Relaxed surfaces of GeTe2O6 (P21/c)

Miller indices refer to the conventional cell with roughly a = 5.2 Å, b = 7.0 Å, c = 8.9 Å, beta = 124.4°. A slab's termination, or an adsorbate's site, needn't be the most stable one. Unless it was free, the lattice is the bulk crystal's, which may come from another functional.

A (011) slab (6 Ge, 36 O and 12 Te atoms), relaxed in r2SCAN+rVV10:
54
Lattice="5.2202 0 0 -0.2167 10.1124 0 0 0 31.174" pbc="T T F"
Te 0.082 8.829 8.363
O 1.742 9.565 8.836
O 0.412 7.098 8.884
O 2.987 1.681 9.662
O 0.947 3.71 9.773
O 3.629 4.345 9.806
O 4.222 9.324 9.837
Te 2.627 6.876 10.2
Ge 2.772 0.004 10.455
Te 2.477 3.117 10.747
Ge -0.09 4.943 10.688
O 4.178 6.433 11.24
O 2.212 8.407 11.222
O 1.243 0.673 11.303
O 1.484 5.782 11.257
O 3.765 0.528 11.969
O 4.97 4.044 12.253
Te -0.101 9.671 12.343
Te 0.199 5.113 13.768
O 0.468 0.524 13.947
O 1.78 4.138 14.046
O 2.99 6.371 14.819
O 4.332 3.998 14.869
O 0.975 8.247 14.938
O 3.634 9.017 14.863
Te 2.896 1.508 15.265
Ge 2.718 4.685 15.587
Ge 0 9.741 15.587
Te 2.541 7.862 15.909
O 4.462 1.123 16.236
O 1.803 0.353 16.311
O 1.105 5.372 16.305
O 2.447 2.999 16.355
O 3.656 5.232 17.128
O 4.969 8.846 17.227
Te 0.017 4.257 17.406
Te 0.101 9.811 18.831
O 0.467 5.326 18.921
O 1.672 8.842 19.205
O 1.259 2.937 19.934
O 3.953 3.588 19.917
O 4.194 8.697 19.871
O 3.225 0.963 19.952
Te 2.96 6.253 20.427
Ge 0.307 4.427 20.486
Ge 2.665 9.366 20.719
Te 2.81 2.494 20.974
O 1.215 0.046 21.337
O 1.808 5.025 21.368
O 4.49 5.66 21.401
O 2.45 7.689 21.512
O 5.025 2.272 22.29
O 3.478 9.917 22.338
Te 0.134 0.541 22.811

A (11-1) slab (6 Ge, 36 O and 12 Te atoms), relaxed in r2SCAN+rVV10:
54
Lattice="7.2838 0 0 0.1553 8.7453 0 0 0 27.6826" pbc="T T F"
O 6.831 3.049 7.93
Te 5.575 1.33 8.029
O 4.189 2.788 8.107
Te 5.079 4.546 8.231
O 4.726 8.284 8.306
O 3.746 5.719 9.005
O 0.906 4.805 9.48
O 1.658 2.244 9.748
Ge 0.057 3.134 9.702
Ge 3.866 7.55 9.673
O 6.296 1.405 9.752
O 5.72 4.162 9.938
O 2.124 7.249 10.164
O 3.583 0.526 10.405
Te 1.889 5.49 10.904
O 4.817 6.963 11.1
Te 2.074 1.226 11.284
O 0.131 3.189 11.58
O 0.387 6.084 11.934
O 3.123 2.502 12.207
Te 5.632 8.198 12.303
Te 5.913 3.911 12.508
O 3.903 0.074 13.167
O 5.594 2.185 13.229
O 5.846 6.864 13.62
O 0.955 7.988 13.697
Ge 3.875 1.854 13.841
Ge 0.311 6.227 13.841
O 6.95 4.465 13.986
O 2.059 5.589 14.063
O 2.156 1.523 14.454
O 3.847 3.634 14.516
Te 1.993 8.543 15.175
Te 2.274 4.255 15.38
O 4.627 1.206 15.476
O 0.234 6.369 15.749
O 0.335 0.519 16.103
Te 5.676 2.482 16.399
O 3.088 5.49 16.582
Te 6.016 6.963 16.779
O 4.167 3.182 17.278
O 5.781 5.204 17.519
O 2.185 8.292 17.745
O 6.092 1.464 17.935
O 1.454 2.303 17.93
Ge 0.409 0.574 17.98
Ge 4.039 4.903 18.01
O 6.999 7.648 18.203
O 4.159 6.735 18.677
O 3.179 4.169 19.376
Te 2.826 7.907 19.451
O 3.561 0.92 19.576
Te 2.174 2.378 19.654
O 0.919 0.659 19.752

A (10-4) slab (10 Ge, 60 O and 20 Te atoms), relaxed in r2SCAN+rVV10 with the first 34 atoms held:
90
Lattice="7.0181 0 0 0 17.4671 0 0 0 25.9365" pbc="T T F"
O 1.503 6.83 10.955
O 2.006 15.564 10.955
Te 1.104 5.008 11.177
Te 2.405 13.741 11.177
O 2.924 4.507 11.261
O 0.585 13.24 11.261
O 2.471 0.668 11.482
O 1.038 9.402 11.482
O 4.547 2.563 12.279
O 5.98 11.297 12.279
O 6.433 7.458 12.5
O 4.094 16.192 12.5
Te 4.613 6.958 12.583
Te 5.914 15.691 12.583
O 5.012 5.135 12.806
O 5.515 13.868 12.806
Ge 3.509 3.988 12.968
Ge 0 12.722 12.968
O 2.006 2.842 13.131
O 1.503 11.576 13.131
O 0.585 0.518 13.436
Te 2.405 1.019 13.353
O 2.924 9.252 13.436
Te 1.104 9.753 13.353
O 2.471 5.413 13.658
O 1.038 14.147 13.658
O 4.547 7.309 14.455
O 5.98 16.042 14.455
O 4.094 3.47 14.676
O 6.433 12.204 14.676
Te 5.914 2.969 14.759
Te 4.613 11.703 14.759
O 5.515 1.146 14.982
O 5.012 9.88 14.982
O 1.918 8.286 6.693
O 1.591 17.019 6.693
O 0.893 1.98 7.956
O 5.83 4.273 8.013
O 4.143 6.588 8.036
O 2.616 10.714 7.956
O 4.697 13.007 8.013
O 6.384 15.322 8.036
Te 5.902 6.266 8.095
Te 4.625 15 8.095
Te 2.407 8.684 8.344
Te 1.103 17.417 8.344
Ge 0.062 3.265 8.739
Ge 3.447 11.999 8.739
O 0.584 8.585 9.069
O 2.925 17.319 9.069
O 1.202 4.484 9.34
O 2.307 13.218 9.34
O 6.12 6.445 10.026
O 4.408 15.178 10.026
O 6.31 2.655 10.235
O 4.217 11.389 10.235
Te 4.479 2.133 10.434
Te 6.048 10.866 10.434
O 4.991 0.343 10.6
O 5.536 9.077 10.6
Ge 0.052 7.955 10.737
Ge 3.457 16.689 10.737
Ge 6.966 0.022 15.2
Ge 3.561 8.755 15.2
O 2.027 7.634 15.336
O 1.482 16.367 15.336
Te 2.539 5.844 15.502
Te 0.97 14.578 15.502
O 0.708 5.322 15.702
O 2.801 14.055 15.702
O 0.899 1.532 15.91
O 2.61 10.266 15.91
O 5.816 3.493 16.596
O 4.711 12.226 16.596
O 4.093 8.125 16.867
O 6.434 16.859 16.867
Ge 6.956 4.711 17.198
Ge 3.571 13.445 17.198
Te 5.916 8.027 17.593
Te 4.612 16.76 17.593
Te 1.116 1.71 17.842
Te 2.393 10.444 17.842
O 2.875 1.389 17.9
O 1.188 3.704 17.923
O 0.634 10.122 17.9
O 2.321 12.437 17.923
O 6.125 5.997 17.98
O 4.402 14.73 17.98
O 5.427 8.425 19.243
O 5.1 17.158 19.243

A (100) slab (6 Ge, 36 O and 12 Te atoms), relaxed in r2SCAN+rVV10:
54
Lattice="7.0181 0 0 0 8.8342 0 0 0 29.1544" pbc="T T F"
O 6.154 3.263 6.966
O 4.373 7.68 6.966
Te 5.1 3.875 8.25
Te 5.427 8.292 8.25
O 4.601 2.111 8.946
O 5.926 6.528 8.946
O 6.49 4.142 9.644
O 4.038 8.559 9.644
Ge 3.752 1.381 10.346
Ge 6.776 5.798 10.346
O 2.729 2.885 10.689
O 0.78 7.303 10.689
O 2.489 0.463 11.471
Te 0.993 2.959 11.468
O 1.02 4.88 11.471
Te 2.516 7.376 11.468
O 5.042 1.528 11.598
O 5.486 5.945 11.598
O 1.461 2.869 13.315
O 5.954 3.839 13.336
O 2.048 7.286 13.315
O 4.573 8.256 13.336
Te 4.559 1.319 13.404
Te 5.968 5.737 13.404
O 6.374 1.313 13.908
O 4.153 5.73 13.908
Ge 0 2.921 14.577
Ge 3.509 7.338 14.577
O 2.865 0.112 15.246
O 0.644 4.529 15.246
Te 1.05 0.105 15.75
O 1.064 2.003 15.818
O 5.557 2.973 15.839
Te 2.459 4.522 15.75
O 2.445 6.42 15.818
O 4.97 7.39 15.839
O 1.976 4.314 17.556
O 1.533 8.731 17.556
O 5.998 0.962 17.684
Te 6.025 2.882 17.686
O 4.529 5.379 17.684
Te 4.502 7.299 17.686
O 4.289 2.956 18.466
O 6.238 7.373 18.466
Ge 0.243 0.044 18.809
Ge 3.266 4.461 18.809
O 0.528 1.699 19.51
O 2.981 6.116 19.51
O 2.417 3.731 20.208
O 1.092 8.148 20.208
Te 1.918 1.966 20.905
Te 1.591 6.384 20.905
O 0.864 2.579 22.188
O 2.645 6.996 22.188

A (001) slab (4 Ge, 24 O and 8 Te atoms), relaxed in r2SCAN+rVV10:
36
Lattice="5.2202 0 0 0 7.0181 0 0 0 28.9247" pbc="T T F"
Te 2.941 1.363 7.378
O 3.006 3.126 7.567
O 4.838 1.005 7.816
O 1.964 0.911 9.025
O 4.013 5.896 9.054
Ge 0.288 6.975 9.1
O 1.268 5.495 9.497
Te 2.831 5.915 10.501
O 5.126 0.704 10.705
O 3.168 4.083 10.881
Te 0.419 2.508 11.054
O 1.952 2.027 12.021
O 4.521 2.511 12.596
Ge 2.932 3.536 12.641
O 1.333 4.55 12.672
O 3.896 5.036 13.276
Te 0.243 4.629 14.237
O 2.696 2.94 14.404
O 0.672 6.45 14.52
Te 3.126 1.12 14.688
O 4.693 1.526 15.648
Ge 0.436 0.027 16.283
O 2.036 1.041 16.253
O 4.068 6.02 16.329
O 1.417 5.536 16.903
Te 2.949 6.017 17.87
O 0.201 0.574 18.044
O 3.463 4.214 18.219
Te 0.538 2.406 18.424
O 2.1 1.986 19.428
Ge 3.081 3.466 19.825
O 4.576 2.387 19.871
O 1.405 4.42 19.899
O 3.751 4.514 21.109
O 0.363 6.635 21.358
Te 0.428 4.872 21.547

A (011) slab (8 Ge, 48 O and 16 Te atoms), relaxed in r2SCAN+rVV10 with the first 30 atoms held:
72
Lattice="5.2202 0 0 -0.2167 10.1124 0 0 0 36.2268" pbc="T T F"
O 4.301 3.988 14.817
O 2.959 6.364 14.781
O 0.974 8.248 14.939
O 3.638 8.997 14.862
Te 2.899 1.538 15.28
Ge 2.718 4.685 15.587
Ge 0 9.741 15.587
Te 2.538 7.832 15.894
O 4.463 1.122 16.235
O 1.799 0.373 16.312
O 2.478 3.006 16.393
O 1.136 5.382 16.357
O 3.693 5.278 17.103
O 4.98 8.874 17.236
Te 0.037 4.308 17.484
Te 0.18 9.932 18.743
O 0.457 5.366 18.991
O 1.744 8.963 19.124
O 3.176 1.123 19.834
O 3.854 3.755 19.915
O 4.301 8.859 19.87
O 1.191 3.006 19.992
Te 2.899 6.409 20.333
Ge 0.217 4.499 20.64
Ge 2.718 9.556 20.64
Te 2.755 2.59 20.947
O 4.463 5.993 21.288
O 1.353 0.14 21.41
O 1.799 5.243 21.364
O 2.478 7.876 21.446
Te 0.093 8.815 8.366
O 1.752 9.552 8.838
O 0.424 7.083 8.887
O 2.999 1.672 9.651
O 0.975 3.716 9.742
O 3.656 4.342 9.779
O 4.231 9.312 9.837
Te 2.648 6.879 10.196
Ge 2.78 0.001 10.456
Te 2.5 3.123 10.724
Ge -0.065 4.944 10.661
O 1.508 5.774 11.245
O 4.196 6.423 11.236
O 2.226 8.402 11.227
O 1.253 0.668 11.302
O 3.775 0.529 11.964
O 4.999 4.029 12.219
Te -0.094 9.67 12.345
Te 0.189 5.092 13.747
O 0.469 0.523 13.949
O 1.752 4.107 14.076
O 3.901 0.021 22.151
O -0.035 3.605 22.278
Te 0.027 9.148 22.479
Te 0.311 4.57 23.882
O 0.655 0.099 24.008
O 1.879 3.599 24.263
O 4.401 3.46 24.925
O 3.211 5.838 25
O 1.241 7.818 24.991
O 3.929 8.466 24.982
Te 3.154 1.006 25.503
Ge 0.281 9.297 25.566
Ge 2.873 4.127 25.771
Te 2.789 7.361 26.03
O 1.206 4.929 26.39
O 1.781 9.898 26.448
O 4.678 0.412 26.485
O 2.655 2.456 26.575
O 5.013 7.157 27.34
O 3.685 4.688 27.389
Te 0.124 5.426 27.861

A (10-4) slab (10 Ge, 60 O and 20 Te atoms), relaxed in r2SCAN+rVV10 with the first 34 atoms held:
90
Lattice="7.0175 0 0 0 17.4797 0 0 0 25.9514" pbc="T T F"
O 2.008 7.595 10.961
O 1.5 16.334 10.961
Te 2.405 5.769 11.182
Te 1.104 14.508 11.182
O 0.584 5.264 11.269
O 2.925 14.004 11.269
O 1.036 1.423 11.486
O 2.473 10.163 11.486
O 5.981 3.326 12.287
O 4.545 12.066 12.287
O 4.092 8.225 12.504
O 6.434 16.964 12.504
Te 5.913 7.72 12.592
Te 4.613 16.46 12.592
O 5.517 5.894 12.813
O 5.009 14.634 12.813
Ge 0 4.749 12.976
Ge 3.509 13.489 12.976
O 1.5 3.604 13.139
O 2.008 12.344 13.139
O 2.925 1.274 13.447
Te 1.104 1.778 13.36
O 0.584 10.013 13.447
Te 2.405 10.518 13.36
O 1.036 6.172 13.664
O 2.473 14.912 13.664
O 5.981 8.075 14.465
O 4.545 16.815 14.465
O 6.434 4.234 14.682
O 4.092 12.974 14.682
Te 4.613 3.73 14.77
Te 5.913 12.469 14.77
O 5.009 1.904 14.991
O 5.517 10.643 14.991
O 1.919 0.313 6.699
O 1.59 9.053 6.699
O 2.618 2.739 7.964
O 4.697 5.034 8.02
O 6.384 7.351 8.038
O 0.891 11.479 7.964
O 5.83 13.774 8.02
O 4.142 16.091 8.038
Te 4.625 7.028 8.099
Te 5.901 15.767 8.099
Te 2.406 0.709 8.35
Te 1.103 9.449 8.35
Ge 3.448 4.026 8.746
Ge 0.061 12.765 8.746
O 0.582 0.609 9.073
O 2.927 9.349 9.073
O 2.307 5.244 9.345
O 1.202 13.984 9.345
O 4.409 7.208 10.031
O 6.117 15.948 10.031
O 4.218 3.418 10.243
O 6.308 12.158 10.243
Te 6.048 2.892 10.443
Te 4.478 11.632 10.443
O 5.534 1.103 10.607
O 4.992 9.843 10.607
Ge 3.46 8.718 10.74
Ge 0.049 17.458 10.74
Ge 3.558 0.78 15.211
Ge 6.968 9.52 15.211
O 1.483 8.395 15.345
O 2.025 17.135 15.345
Te 0.969 6.606 15.508
Te 2.54 15.346 15.508
O 2.8 6.08 15.709
O 0.709 14.82 15.709
O 2.608 2.29 15.921
O 0.901 11.03 15.921
O 4.711 4.254 16.606
O 5.816 12.994 16.606
O 4.091 0.15 16.878
O 6.435 8.89 16.878
Ge 3.57 5.473 17.206
Ge 6.956 14.212 17.206
Te 5.914 0.049 17.601
Te 4.612 8.789 17.601
O 0.634 2.147 17.913
Te 2.392 2.471 17.852
O 2.321 4.464 17.932
O 2.875 10.887 17.913
Te 1.116 11.21 17.852
O 1.188 13.204 17.932
O 4.399 6.759 17.988
O 6.127 15.499 17.988
O 5.428 0.445 19.253
O 5.098 9.185 19.253
